Relaxed structures from a DFT study of W on Al's site in Al7BN8 (Cm)

They can include metastable forms and reference structures, such as a clean host or a free molecule. Learned potentials proposed many of the starting structures, and made any amorphous part.

A periodic cell (Al41B6N48W, atomic moments summing to 1 μB), relaxed in r2SCAN:
96
Lattice="9.7657 0 0.0055 4.8829 -9.1373 0.0027 -0.0177 0 -10.5579" pbc="T T T"
Al 4.883 -3.055 -10.552
Al 4.873 -9.13 -10.55
Al 5.009 -6.077 -10.55
Al 9.729 -6.059 -10.544
N 12.889 -6.101 -10.528
N 8.021 -3.039 -10.531
Al 9.891 -3.042 -10.533
N 5.501 -7.615 -9.628
W 7.567 -7.599 -9.592
N 10.311 -7.61 -9.636
Al 12.235 -7.581 -9.632
Al 2.492 -4.611 -9.64
N 10.379 -4.583 -9.627
N 5.504 -4.547 -9.634
Al 7.396 -4.542 -9.626
N 5.515 -1.568 -9.627
Al 7.392 -1.56 -9.629
Al 2.489 -1.531 -9.64
N 10.382 -1.489 -9.632
Al 4.963 -4.582 -7.857
Al 9.82 -4.563 -7.855
Al 4.957 -1.515 -7.853
Al 4.957 -7.608 -7.841
Al 9.83 -7.609 -7.817
N 12.798 -7.492 -7.796
N 3.042 -4.708 -7.798
N 7.91 -4.377 -7.764
N 7.927 -1.635 -7.794
Al 9.837 -1.54 -7.846
N 3.038 -1.426 -7.8
N 7.925 -7.839 -7.591
N 5.557 -6.093 -6.997
Al 7.406 -6.073 -6.998
N 10.593 -6.083 -7.004
B 12.225 -6.085 -6.99
Al 2.498 -3.066 -6.981
N 10.425 -3.053 -6.989
N 5.7 -3.041 -7.011
B 7.34 -3.034 -6.991
N 0.813 -0.017 -6.998
N 5.546 -0.003 -6.99
Al 7.383 -0.002 -6.977
B 2.44 -0.038 -6.937
N 12.754 -6.097 -5.396
N 7.864 -3.032 -5.394
N 2.974 -0.043 -5.36
Al 4.889 -6.094 -5.282
N 8.021 -6.083 -5.258
N 3.134 -3.058 -5.255
Al 9.761 -3.051 -5.273
Al 5.01 -3.045 -5.26
Al 4.876 -0.008 -5.274
Al 9.894 -6.09 -5.25
Al 0.123 -0.01 -5.247
N 8.016 0 -5.249
N 5.501 -7.594 -4.364
Al 7.383 -7.589 -4.384
N 10.38 -7.641 -4.359
Al 12.26 -7.647 -4.366
N 5.494 -4.592 -4.366
Al 7.375 -4.587 -4.389
Al 2.499 -4.546 -4.368
N 10.388 -4.546 -4.353
Al 2.489 -1.581 -4.355
N 5.501 -1.502 -4.356
Al 7.381 -1.491 -4.361
N 10.376 -1.558 -4.344
Al 4.961 -7.624 -2.588
Al 9.841 -7.599 -2.582
N 7.919 -4.671 -2.567
Al 4.954 -4.55 -2.591
Al 9.839 -4.583 -2.579
Al 4.963 -1.543 -2.584
Al 9.844 -1.515 -2.568
N 12.813 -7.745 -2.522
N 7.923 -7.498 -2.545
N 3.041 -4.447 -2.521
N 3.045 -1.67 -2.522
N 7.932 -1.391 -2.514
N 5.692 -6.083 -1.763
B 7.326 -6.05 -1.781
N 5.732 -0.002 -1.763
N 5.552 -9.134 -1.707
N 10.43 -6.094 -1.706
Al 12.27 -6.098 -1.7
B 2.461 -3.059 -1.722
N 5.551 -3.048 -1.712
Al 7.393 -3.047 -1.7
N 10.596 -3.049 -1.73
Al 2.505 -0.012 -1.746
B 7.354 0 -1.75
N 7.861 -5.969 -0.293
N 12.75 -9.13 -0.103
N 2.996 -3.065 -0.119
N 3.236 -0.09 -0.039
Al 5.109 -0.045 -0.008

A periodic cell (Al41B6N48W, atomic moments summing to 2.3 μB), relaxed in r2SCAN:
96
Lattice="9.7657 0 0.0055 4.8829 -9.1373 0.0027 -0.0177 0 -10.5579" pbc="T T T"
Al 4.874 -3.055 -10.553
Al 5.01 -6.096 -10.538
N 12.879 -6.109 -10.53
N 8.003 -3.056 -10.517
Al 9.874 -3.05 -10.53
N 5.499 -7.649 -9.646
N 10.262 -7.591 -9.628
Al 12.225 -7.588 -9.635
W 7.597 -7.544 -9.562
Al 2.5 -4.609 -9.639
Al 7.369 -4.574 -9.603
N 10.385 -4.587 -9.624
N 5.479 -4.549 -9.635
N 5.499 -1.558 -9.63
Al 7.381 -1.566 -9.629
Al 2.474 -1.532 -9.643
N 10.368 -1.502 -9.634
Al 4.963 -7.603 -7.86
Al 4.954 -4.583 -7.854
Al 4.957 -1.521 -7.853
Al 9.879 -7.629 -7.782
N 12.789 -7.495 -7.801
N 3.037 -4.705 -7.794
Al 9.831 -4.547 -7.848
N 7.926 -4.366 -7.756
N 7.931 -1.634 -7.794
Al 9.842 -1.532 -7.848
N 3.042 -1.42 -7.802
N 7.981 -7.816 -7.581
N 5.536 -6.093 -6.991
Al 7.381 -6.067 -7.029
N 10.596 -6.078 -7.003
B 12.226 -6.08 -6.988
Al 2.504 -3.057 -6.98
N 5.705 -3.045 -7.012
B 7.351 -3.034 -6.99
N 10.432 -3.041 -6.986
N 0.829 -0.003 -7.004
N 5.563 -0.023 -6.977
Al 7.398 -0.009 -6.972
B 2.46 -0.025 -6.933
N 12.752 -6.097 -5.395
N 7.865 -3.028 -5.39
N 2.979 -0.04 -5.362
Al 4.886 -6.094 -5.277
N 8.012 -6.078 -5.272
Al 9.884 -6.086 -5.253
N 3.14 -3.056 -5.256
Al 5.015 -3.046 -5.259
Al 9.761 -3.045 -5.274
Al 0.132 -0.004 -5.251
Al 4.88 -0.015 -5.266
N 8.025 0 -5.245
N 5.504 -7.591 -4.361
Al 7.384 -7.581 -4.389
N 10.38 -7.64 -4.366
Al 12.261 -7.647 -4.367
N 5.495 -4.593 -4.362
Al 7.374 -4.588 -4.393
Al 2.501 -4.545 -4.371
N 10.389 -4.542 -4.361
Al 2.49 -1.582 -4.357
N 5.503 -1.504 -4.35
Al 7.382 -1.49 -4.356
N 10.377 -1.555 -4.347
Al 4.965 -7.626 -2.586
Al 9.84 -7.605 -2.59
N 7.924 -4.675 -2.569
Al 4.961 -4.555 -2.585
Al 9.842 -4.578 -2.592
Al 4.958 -1.546 -2.581
Al 9.838 -1.519 -2.573
N 12.813 -7.749 -2.522
N 7.927 -7.498 -2.547
N 3.047 -4.449 -2.524
N 3.04 -1.673 -2.527
N 7.925 -1.396 -2.507
B 7.347 -6.049 -1.778
N 5.716 -0.001 -1.751
N 5.708 -6.086 -1.75
N 10.448 -6.093 -1.737
Al 12.284 -6.099 -1.71
B 2.459 -3.059 -1.723
Al 7.39 -3.055 -1.691
N 10.59 -3.052 -1.729
N 5.549 -3.049 -1.711
N 0.658 -0.004 -1.721
Al 2.492 -0.015 -1.749
B 7.347 -0.005 -1.737
N 7.918 -5.956 -0.289
N 12.737 -9.135 -0.104
N 2.992 -3.067 -0.122
Al 9.796 -6.038 -0.031
N 3.163 -0.092 -0.04
Al 0.004 -0.006 -0.003
Al 5.05 -0.042 -0.004

A periodic cell (Al41B6N48W, charge +2, atomic moments summing to 0.9 μB), relaxed in r2SCAN:
96
Lattice="9.7657 0 0.0055 4.8829 -9.1373 0.0027 -0.0177 0 -10.5579" pbc="T T T"
Al 5.003 -6.073 -10.552
N 12.899 -6.104 -10.533
N 8.017 -3.027 -10.541
Al 9.888 -3.048 -10.538
N 10.349 -7.592 -9.671
N 5.519 -7.647 -9.618
W 7.524 -7.623 -9.64
Al 12.261 -7.589 -9.649
Al 2.493 -4.617 -9.638
N 5.501 -4.553 -9.634
N 10.374 -4.59 -9.623
Al 7.369 -4.472 -9.624
Al 2.465 -1.556 -9.624
N 5.475 -1.562 -9.619
Al 7.364 -1.557 -9.633
N 10.37 -1.498 -9.62
Al 9.948 -7.554 -7.855
N 8.078 -7.3 -7.937
Al 4.949 -4.579 -7.856
Al 9.79 -1.571 -7.854
Al 4.964 -7.624 -7.803
N 12.813 -7.51 -7.805
N 3.046 -4.713 -7.8
Al 9.828 -4.55 -7.848
N 7.911 -4.34 -7.787
N 7.895 -1.628 -7.794
Al 4.95 -1.509 -7.839
N 2.996 -1.415 -7.746
N 10.396 -9.11 -7.009
N 5.543 -6.093 -6.985
N 10.629 -6.056 -7
B 12.237 -6.067 -6.97
Al 2.484 -3.123 -6.955
N 10.418 -3.05 -6.981
N 5.687 -3.038 -7.012
B 7.329 -3.013 -6.997
N 0.836 -0.069 -6.975
Al 7.365 0.001 -6.976
Al 7.363 -5.915 -6.945
B 2.306 -0.41 -6.771
N 12.749 -6.102 -5.391
N 7.852 -3.04 -5.395
N 2.946 -0.075 -5.414
Al 4.875 -6.097 -5.263
N 8.016 -6.087 -5.253
Al 9.895 -6.091 -5.255
Al 5.008 -3.058 -5.252
Al 9.748 -3.055 -5.264
Al 4.871 -0.016 -5.289
N 7.997 -0.006 -5.254
N 3.131 -3.074 -5.246
Al 0.089 -0.018 -5.212
N 10.355 -7.653 -4.373
Al 12.243 -7.654 -4.367
N 5.492 -7.603 -4.359
Al 7.362 -7.588 -4.395
Al 2.492 -4.559 -4.355
N 5.497 -4.601 -4.354
Al 7.375 -4.591 -4.36
N 10.38 -4.549 -4.356
N 5.482 -1.503 -4.365
Al 7.362 -1.497 -4.364
Al 2.478 -1.623 -4.324
N 10.371 -1.563 -4.335
Al 4.952 -7.629 -2.582
Al 9.839 -7.607 -2.595
Al 4.954 -4.554 -2.582
Al 9.843 -4.581 -2.587
Al 4.962 -1.547 -2.587
Al 9.826 -1.526 -2.564
N 12.805 -7.754 -2.525
N 7.915 -7.497 -2.539
N 7.92 -4.694 -2.533
N 3.042 -4.446 -2.512
N 3.044 -1.673 -2.514
N 7.917 -1.395 -2.521
B 7.33 -6.061 -1.797
Al 2.487 -0.026 -1.779
N 5.716 -0.006 -1.764
B 7.347 -0.005 -1.758
N 5.713 -6.094 -1.745
N 10.444 -6.097 -1.742
Al 12.283 -6.103 -1.712
B 2.453 -3.072 -1.719
N 10.594 -3.054 -1.728
N 5.546 -3.049 -1.71
Al 7.384 -3.044 -1.706
N 0.659 -0.004 -1.708
N 7.912 -6.014 -0.207
N 2.987 -3.064 -0.104
N 7.856 -0.003 -0.111
Al 9.839 -6.053 -0.033
Al 4.885 -3.056 0.001
N 3.184 -0.072 -0.03
Al 5.12 -0.038 -0.01
Al 9.747 -0.034 -0.002

A periodic cell (Al41B6N48W, charge +3), relaxed in r2SCAN:
96
Lattice="9.7657 0 0.0055 4.8829 -9.1373 0.0027 -0.0177 0 -10.5579" pbc="T T T"
Al 5.009 -0.021 -10.551
N 12.903 -6.112 -10.51
N 8.014 -3.063 -10.535
Al 9.889 -3.057 -10.538
N 3.139 -0.019 -10.546
Al 12.22 -7.653 -9.786
N 5.567 -7.659 -9.699
Al 7.512 -7.646 -9.684
Al 7.362 -4.541 -9.651
Al 7.352 -1.586 -9.669
N 10.365 -7.59 -9.625
Al 2.469 -4.612 -9.633
N 5.467 -4.556 -9.615
N 10.367 -4.596 -9.614
N 5.484 -1.555 -9.634
Al 2.49 -1.488 -9.645
N 10.364 -1.49 -9.621
N 12.989 -7.897 -8.045
W 5.009 -7.713 -7.908
Al 4.921 -4.522 -7.856
Al 9.802 -4.531 -7.861
Al 9.757 -1.625 -7.885
Al 4.987 -1.509 -7.861
N 7.926 -7.746 -7.78
Al 9.909 -7.593 -7.835
N 7.891 -4.472 -7.796
N 7.877 -1.75 -7.804
N 3.063 -1.342 -7.777
N 3 -4.66 -7.725
N 10.446 -9.121 -6.988
N 5.501 -6.111 -7
Al 7.423 -6.081 -6.962
N 10.615 -6.021 -6.962
N 5.685 -3.054 -6.998
B 7.32 -3.075 -6.989
N 10.416 -3.043 -6.979
Al 7.379 -0.153 -6.966
N 0.735 -0.059 -7.002
B 2.72 -0.011 -6.978
Al 2.482 -2.955 -6.941
B 12.077 -5.656 -6.747
N 7.89 -9.124 -5.428
N 12.716 -6.012 -5.397
N 7.852 -3.046 -5.4
Al 9.799 -9.127 -5.253
N 12.875 -9.128 -5.254
Al 9.746 -3.039 -5.258
Al 4.847 -6.06 -5.217
N 7.996 -6.081 -5.247
Al 9.861 -6.069 -5.196
N 3.127 -3.02 -5.237
Al 5.001 -3.031 -5.239
Al 0.077 -0.011 -5.184
N 5.484 -7.579 -4.381
Al 7.376 -7.573 -4.36
Al 12.228 -7.633 -4.362
N 5.49 -4.582 -4.356
N 5.49 -1.491 -4.35
Al 7.363 -1.501 -4.351
N 10.388 -1.542 -4.356
N 10.366 -7.619 -4.349
Al 7.371 -4.585 -4.349
Al 2.471 -4.463 -4.293
N 10.367 -4.523 -4.33
Al 2.502 -1.537 -4.349
Al 4.949 -7.62 -2.587
Al 9.84 -7.601 -2.564
Al 9.827 -4.577 -2.554
Al 4.959 -4.542 -2.573
Al 4.954 -1.535 -2.569
Al 9.844 -1.526 -2.58
N 12.806 -7.73 -2.538
N 7.92 -7.488 -2.524
N 7.914 -4.706 -2.515
N 3.045 -4.428 -2.489
N 3.039 -1.65 -2.512
N 7.927 -1.406 -2.534
N 5.713 -6.091 -1.753
B 7.337 -0.03 -1.755
N 5.553 -9.135 -1.743
B 7.345 -6.09 -1.744
N 10.435 -6.089 -1.703
Al 12.272 -6.086 -1.705
Al 7.386 -3.052 -1.703
B 2.452 -3.04 -1.708
N 5.547 -3.044 -1.702
N 10.596 -3.042 -1.725
Al 2.51 -0.002 -1.714
N 5.712 -0.001 -1.744
N 7.868 -0.044 -0.183
N 7.874 -6.089 -0.117
N 2.976 -3.054 -0.083
Al 9.746 -0.075 -0.072
Al 9.774 -6.075 -0.001
Al 5.019 -6.044 -0.035
Al 4.872 -3.044 0.002

A periodic cell (Al41B6N48W, charge +1, atomic moments summing to 1.7 μB), relaxed in r2SCAN:
96
Lattice="9.7657 0 0.0055 4.8829 -9.1373 0.0027 -0.0177 0 -10.5579" pbc="T T T"
N 12.893 -6.089 -10.53
N 8.013 -3.04 -10.529
Al 9.889 -3.049 -10.531
N 3.142 -0.014 -10.548
Al 5.016 -0.006 -10.543
N 5.542 -7.648 -9.772
Al 7.444 -7.637 -9.704
N 10.345 -7.585 -9.627
Al 12.231 -7.569 -9.65
Al 2.479 -4.597 -9.644
N 10.368 -4.593 -9.628
N 5.484 -4.546 -9.632
Al 7.37 -4.532 -9.648
Al 7.356 -1.558 -9.647
Al 2.492 -1.487 -9.639
N 5.485 -1.55 -9.631
N 10.366 -1.487 -9.621
W 5.072 -7.703 -7.871
Al 9.828 -4.568 -7.853
Al 4.917 -4.524 -7.866
Al 9.793 -1.606 -7.858
Al 4.969 -1.504 -7.852
N 7.832 -7.734 -7.807
Al 9.809 -7.614 -7.849
N 12.754 -7.421 -7.783
N 3.018 -4.681 -7.797
N 7.908 -4.435 -7.802
N 7.899 -1.652 -7.795
N 3.056 -1.402 -7.785
N 10.418 -9.118 -6.992
Al 12.266 -9.122 -6.976
Al 7.394 -6.054 -6.964
N 10.569 -6.089 -7.006
B 12.2 -6.059 -6.984
N 10.418 -3.07 -6.98
Al 2.491 -3.047 -6.97
N 5.703 -3.035 -7.007
B 7.325 -3.037 -6.989
B 2.511 -0.09 -6.951
N 5.513 -6.015 -6.949
N 0.896 -0.143 -6.941
N 12.729 -6.082 -5.379
N 7.86 -3.045 -5.398
N 3.003 -0.015 -5.395
N 3.134 -3.05 -5.251
Al 9.756 -3.059 -5.265
Al 5.009 -3.04 -5.25
Al 4.897 -0.001 -5.265
N 12.899 -9.135 -5.249
Al 4.845 -6.07 -5.224
N 8.015 -6.091 -5.249
Al 9.896 -6.091 -5.243
Al 0.109 -0.033 -5.193
N 5.498 -7.593 -4.372
Al 7.386 -7.587 -4.368
Al 12.25 -7.642 -4.355
Al 7.38 -4.597 -4.359
Al 2.483 -4.53 -4.353
Al 2.505 -1.567 -4.354
N 5.5 -1.498 -4.351
Al 7.374 -1.497 -4.361
N 10.376 -7.638 -4.348
N 5.5 -4.582 -4.348
N 10.373 -4.546 -4.343
N 10.388 -1.572 -4.339
Al 4.961 -7.627 -2.584
Al 9.84 -7.603 -2.572
Al 9.839 -4.58 -2.568
Al 4.955 -4.542 -2.578
Al 4.961 -1.532 -2.573
Al 9.841 -1.53 -2.572
N 12.811 -7.742 -2.517
N 7.922 -7.49 -2.523
N 7.923 -4.695 -2.519
N 3.041 -4.439 -2.514
N 3.046 -1.656 -2.518
N 7.926 -1.397 -2.517
N 5.714 -6.084 -1.759
N 10.599 -9.134 -1.737
B 12.22 -9.136 -1.724
B 7.348 -6.083 -1.738
N 10.434 -6.093 -1.713
Al 12.271 -6.091 -1.704
B 2.461 -3.048 -1.715
N 5.549 -3.042 -1.706
Al 7.389 -3.046 -1.698
N 10.596 -3.049 -1.724
N 0.669 -0.009 -1.742
Al 2.51 -0.009 -1.712
N 12.743 -9.133 -0.107
N 7.88 -6.075 -0.133
N 2.983 -3.044 -0.109
Al 5.011 -6.053 -0.029
Al 9.776 -6.078 -0.004
Al 4.88 -3.04 0.002
Al 9.743 -0.04 -0.049

A periodic cell (Al41B6N48W, charge -1), relaxed in r2SCAN:
96
Lattice="9.7657 0 0.0055 4.8829 -9.1373 0.0027 -0.0177 0 -10.5579" pbc="T T T"
Al 4.859 -3.054 -10.552
Al 9.788 -6.107 -10.544
N 12.913 -6.127 -10.511
N 8.008 -3.07 -10.544
Al 9.884 -3.054 -10.519
N 3.158 -0.024 -10.537
Al 5.041 -0.018 -10.548
N 5.617 -7.665 -9.759
Al 7.486 -7.653 -9.642
Al 12.338 -7.676 -9.587
N 10.407 -7.612 -9.639
Al 2.482 -4.623 -9.62
N 5.482 -4.558 -9.636
Al 7.367 -4.557 -9.642
N 10.366 -4.603 -9.619
N 5.494 -1.568 -9.645
Al 7.374 -1.573 -9.648
Al 2.481 -1.489 -9.623
N 10.355 -1.498 -9.623
W 4.762 -7.811 -8.005
Al 4.903 -4.586 -7.854
Al 4.995 -1.516 -7.856
N 7.976 -7.746 -7.785
Al 9.931 -7.597 -7.835
N 2.999 -4.604 -7.782
N 7.874 -4.506 -7.8
Al 9.789 -4.527 -7.842
N 7.829 -1.825 -7.783
Al 9.715 -1.48 -7.847
N 3.08 -1.377 -7.789
N 12.594 -7.224 -7.683
Al 7.499 -0.016 -7.092
N 5.458 -6.103 -6.978
Al 7.337 -6.139 -6.98
N 10.526 -6.007 -6.964
N 5.664 -3.08 -7.005
B 7.289 -3.1 -7.022
Al 2.464 -2.986 -6.976
N 10.383 -3.004 -6.996
N 0.961 -0.069 -6.981
B 2.541 -0.003 -6.984
N 5.61 -0.004 -7.008
B 12.157 -5.979 -6.934
N 7.848 -3.078 -5.39
N 3.033 0.001 -5.38
Al 4.848 -6.091 -5.253
N 12.721 -6.037 -5.33
Al 4.987 -3.057 -5.259
Al 9.744 -3.043 -5.276
Al 0.138 -0.01 -5.254
Al 4.927 0 -5.295
N 8.031 0.001 -5.286
N 7.981 -6.101 -5.247
Al 9.857 -6.072 -5.234
N 3.111 -3.036 -5.242
N 5.5 -7.599 -4.355
Al 7.382 -7.596 -4.358
N 10.378 -7.629 -4.364
Al 12.258 -7.638 -4.39
Al 7.36 -4.608 -4.36
Al 2.503 -1.544 -4.358
N 5.498 -1.509 -4.37
Al 7.378 -1.505 -4.409
N 5.481 -4.593 -4.343
Al 2.471 -4.514 -4.33
N 10.356 -4.529 -4.331
N 10.387 -1.551 -4.349
Al 4.951 -7.647 -2.58
Al 9.841 -7.613 -2.585
Al 4.949 -4.562 -2.573
Al 9.834 -4.587 -2.558
Al 4.949 -1.547 -2.593
Al 9.833 -1.527 -2.579
N 7.917 -1.437 -2.571
N 12.803 -7.748 -2.549
N 7.924 -7.501 -2.514
N 7.919 -4.717 -2.516
N 3.033 -4.445 -2.491
N 3.036 -1.658 -2.513
N 5.687 -0.015 -1.775
B 7.321 -0.041 -1.761
N 5.713 -6.099 -1.75
B 7.355 -6.103 -1.726
N 10.438 -6.104 -1.711
Al 12.279 -6.123 -1.686
B 2.454 -3.06 -1.701
N 5.54 -3.053 -1.712
Al 7.383 -3.058 -1.711
N 10.586 -3.054 -1.719
N 0.65 -0.02 -1.714
Al 2.494 -0.013 -1.687
N 7.809 -0.061 -0.258
N 7.903 -6.097 -0.127
N 2.975 -3.057 -0.104
Al 5.037 -6.086 -0.004
Al 9.684 -0.022 0.004

A periodic cell (Al41B6N48W, charge -1, atomic moments summing to 1.6 μB), relaxed in r2SCAN:
96
Lattice="9.7657 0 0.0055 4.8829 -9.1373 0.0027 -0.0177 0 -10.5579" pbc="T T T"
Al 4.87 -3.044 -10.55
N 12.899 -6.106 -10.524
N 8.014 -3.058 -10.541
Al 9.893 -3.059 -10.525
N 3.141 -0.011 -10.53
Al 5.017 -0.011 -10.544
Al 9.701 -0.032 -10.506
N 5.565 -7.615 -9.756
Al 7.447 -7.64 -9.64
N 10.373 -7.597 -9.646
Al 12.263 -7.63 -9.636
Al 2.485 -4.605 -9.628
N 10.371 -4.603 -9.624
N 5.484 -4.541 -9.629
Al 7.369 -4.545 -9.636
N 5.494 -1.553 -9.642
Al 7.378 -1.565 -9.634
Al 2.496 -1.496 -9.625
N 10.396 -1.532 -9.638
W 4.77 -7.829 -7.966
Al 9.722 -1.427 -7.877
N 7.966 -7.746 -7.788
Al 9.909 -7.601 -7.837
N 3.009 -4.617 -7.788
Al 4.925 -4.596 -7.84
N 7.893 -4.496 -7.801
Al 9.8 -4.511 -7.846
N 7.829 -1.826 -7.775
Al 4.994 -1.516 -7.85
N 3.083 -1.375 -7.786
N 12.6 -7.264 -7.731
Al 7.488 -0.031 -7.092
N 5.529 -6.091 -6.958
Al 7.367 -6.125 -6.973
N 10.535 -6.012 -6.98
B 12.163 -5.99 -6.973
N 5.668 -3.077 -7.001
B 7.298 -3.096 -7.017
Al 2.466 -2.986 -6.981
N 10.387 -2.982 -7.008
B 2.537 -0.006 -6.964
N 5.604 0 -7.005
N 0.958 -0.065 -6.913
N 7.928 -9.134 -5.366
N 12.734 -6.047 -5.362
N 7.855 -3.071 -5.385
Al 9.818 -9.134 -5.286
N 12.922 -9.132 -5.285
Al 4.87 -6.089 -5.26
Al 4.996 -3.051 -5.256
Al 9.753 -3.031 -5.285
N 8.006 -6.099 -5.237
Al 9.876 -6.071 -5.239
N 3.119 -3.031 -5.248
Al 0.145 -0.009 -5.221
Al 7.388 -7.589 -4.353
N 10.393 -7.625 -4.36
Al 12.271 -7.635 -4.39
Al 7.369 -4.605 -4.36
Al 2.508 -1.543 -4.354
N 5.51 -1.504 -4.363
Al 7.388 -1.499 -4.398
N 5.505 -7.591 -4.335
N 5.488 -4.587 -4.342
Al 2.485 -4.516 -4.35
N 10.371 -4.524 -4.343
N 10.392 -1.552 -4.329
Al 4.957 -7.638 -2.561
Al 9.847 -7.606 -2.584
Al 4.956 -4.551 -2.577
Al 9.841 -4.578 -2.571
Al 4.961 -1.537 -2.587
Al 9.84 -1.519 -2.561
N 7.924 -1.416 -2.55
N 12.807 -7.738 -2.539
N 7.929 -7.495 -2.508
N 7.926 -4.705 -2.515
N 3.041 -4.438 -2.506
N 3.046 -1.649 -2.511
N 5.696 -0.004 -1.758
N 5.715 -6.082 -1.747
B 7.354 -6.091 -1.722
N 10.436 -6.094 -1.716
Al 12.276 -6.103 -1.7
B 2.463 -3.053 -1.707
N 10.595 -3.054 -1.723
N 5.549 -3.044 -1.711
Al 7.39 -3.049 -1.708
N 0.651 -0.013 -1.693
Al 2.493 -0.006 -1.686
B 7.333 -0.019 -1.738
N 7.827 -0.029 -0.213
N 7.89 -6.087 -0.125
N 2.994 -3.054 -0.115
Al 5.026 -6.055 -0.009
Al 9.787 -6.091 0.005

A periodic cell (Al41B6N48W, charge -3, atomic moments summing to 1.6 μB), relaxed in r2SCAN:
96
Lattice="9.7657 0 0.0055 4.8829 -9.1373 0.0027 -0.0177 0 -10.5579" pbc="T T T"
Al 5.057 -0.015 -10.551
Al 5.034 -6.115 -10.515
Al 9.792 -6.097 -10.546
N 12.912 -6.12 -10.522
Al 4.882 -3.046 -10.548
N 8.015 -3.048 -10.53
Al 9.893 -3.044 -10.522
N 3.183 -0.022 -10.532
Al 14.571 -9.104 -10.434
N 5.666 -7.626 -9.718
N 10.413 -7.603 -9.661
N 5.534 -1.559 -9.654
Al 7.477 -7.653 -9.611
Al 12.327 -7.701 -9.612
Al 2.497 -4.624 -9.621
N 10.379 -4.596 -9.622
N 5.489 -4.543 -9.639
Al 7.372 -4.545 -9.636
Al 2.505 -1.49 -9.623
Al 7.431 -1.507 -9.615
N 10.404 -1.526 -9.641
W 4.532 -7.849 -7.944
Al 4.921 -4.624 -7.85
Al 5.034 -1.524 -7.862
Al 9.741 -1.371 -7.869
N 8.06 -7.746 -7.778
Al 10.025 -7.577 -7.828
N 3.001 -4.578 -7.779
N 7.89 -4.52 -7.804
Al 9.784 -4.474 -7.845
N 7.832 -1.884 -7.759
N 3.142 -1.394 -7.813
N 12.473 -7.16 -7.693
Al 7.515 -0.095 -7.06
B 7.451 -9.124 -7.006
Al 7.35 -6.165 -6.992
N 5.525 -6.106 -7.001
N 5.664 -3.101 -7.006
B 7.295 -3.132 -7.032
Al 2.463 -2.953 -6.986
N 10.382 -2.954 -7.006
N 1.063 -0.061 -6.984
N 5.631 -0.016 -6.997
N 10.487 -5.939 -6.938
B 12.106 -5.93 -6.93
Al 4.981 -9.086 -5.367
N 7.848 -3.1 -5.372
N 7.961 -9.13 -5.346
Al 4.853 -6.131 -5.317
N 12.71 -6.02 -5.335
Al 4.977 -3.074 -5.265
Al 9.746 -3.008 -5.284
Al 4.952 -0.002 -5.287
N 7.977 -6.107 -5.235
Al 9.839 -6.051 -5.216
N 3.1 -3.017 -5.243
N 7.969 -0.031 -5.223
Al 7.376 -7.606 -4.355
N 10.382 -7.611 -4.362
Al 12.259 -7.633 -4.395
Al 7.34 -4.621 -4.357
Al 2.48 -1.515 -4.366
N 5.492 -1.534 -4.365
Al 7.368 -1.535 -4.382
N 10.365 -1.501 -4.364
N 5.499 -7.6 -4.345
N 5.46 -4.615 -4.348
Al 2.471 -4.5 -4.334
N 10.355 -4.503 -4.328
N 12.81 -7.728 -2.562
Al 4.96 -7.649 -2.569
Al 9.841 -7.606 -2.587
Al 4.954 -4.57 -2.572
Al 9.833 -4.571 -2.559
Al 4.941 -1.548 -2.597
Al 9.837 -1.494 -2.58
N 7.92 -1.444 -2.564
N 7.927 -7.495 -2.501
N 7.919 -4.705 -2.511
N 3.038 -4.435 -2.496
N 3.029 -1.649 -2.51
N 5.686 -0.015 -1.79
B 7.337 -0.041 -1.775
N 5.715 -6.091 -1.73
B 7.354 -6.096 -1.703
N 10.442 -6.093 -1.72
Al 12.287 -6.115 -1.69
N 5.545 -3.051 -1.717
B 2.46 -3.049 -1.702
Al 7.39 -3.047 -1.694
N 10.59 -3.044 -1.726
N 0.643 -0.01 -1.675
Al 2.482 -0.001 -1.663
N 7.82 -0.043 -0.311
N 7.921 -6.079 -0.129
N 2.999 -3.057 -0.115
